Relaxed crystal structures

CsMgFeSe2S (Cmcm), relaxed in r2SCAN+rVV10:
{"group": "Cmcm", "cell": {"a": 3.903, "b": 15.69, "c": 10.34}, "sites": [["Cs", "4c", 0, 0.2671, 0.25], ["Fe", "4c", 0, 0.5369, 0.25], ["Mg", "4a", 0, 0, 0], ["S", "4c", 0, 0.9579, 0.25], ["Se", "8f", 0, 0.3843, 0.5572]]}

CsMgFeSeS2 (Cmcm), relaxed in r2SCAN+rVV10:
{"group": "Cmcm", "cell": {"a": 3.881, "b": 15.671, "c": 10.33}, "sites": [["Cs", "4c", 0, 0.2515, 0.25], ["Fe", "4c", 0, 0.5345, 0.25], ["Mg", "4a", 0, 0, 0], ["Se", "4c", 0, 0.9423, 0.25], ["S", "8f", 0, 0.394, 0.5648]]}

CsMnZrAsS2 (Cmcm), relaxed in r2SCAN+rVV10:
{"group": "Cmcm", "cell": {"a": 3.87, "b": 15.622, "c": 10.249}, "sites": [["Cs", "4c", 0, 0.2563, 0.25], ["Mn", "4c", 0, 0.5406, 0.25], ["Zr", "4a", 0, 0, 0], ["As", "4c", 0, 0.9431, 0.25], ["S", "8f", 0, 0.3894, 0.5494]]}

CsMnHfAsS2 (Cmcm), relaxed in HSE06:
{"group": "Cmcm", "cell": {"a": 3.908, "b": 15.877, "c": 10.304}, "sites": [["Cs", "4c", 0, 0.2578, 0.25], ["Mn", "4c", 0, 0.54, 0.25], ["Hf", "4a", 0, 0, 0], ["As", "4c", 0, 0.9428, 0.25], ["S", "8f", 0, 0.3929, 0.5449]]}
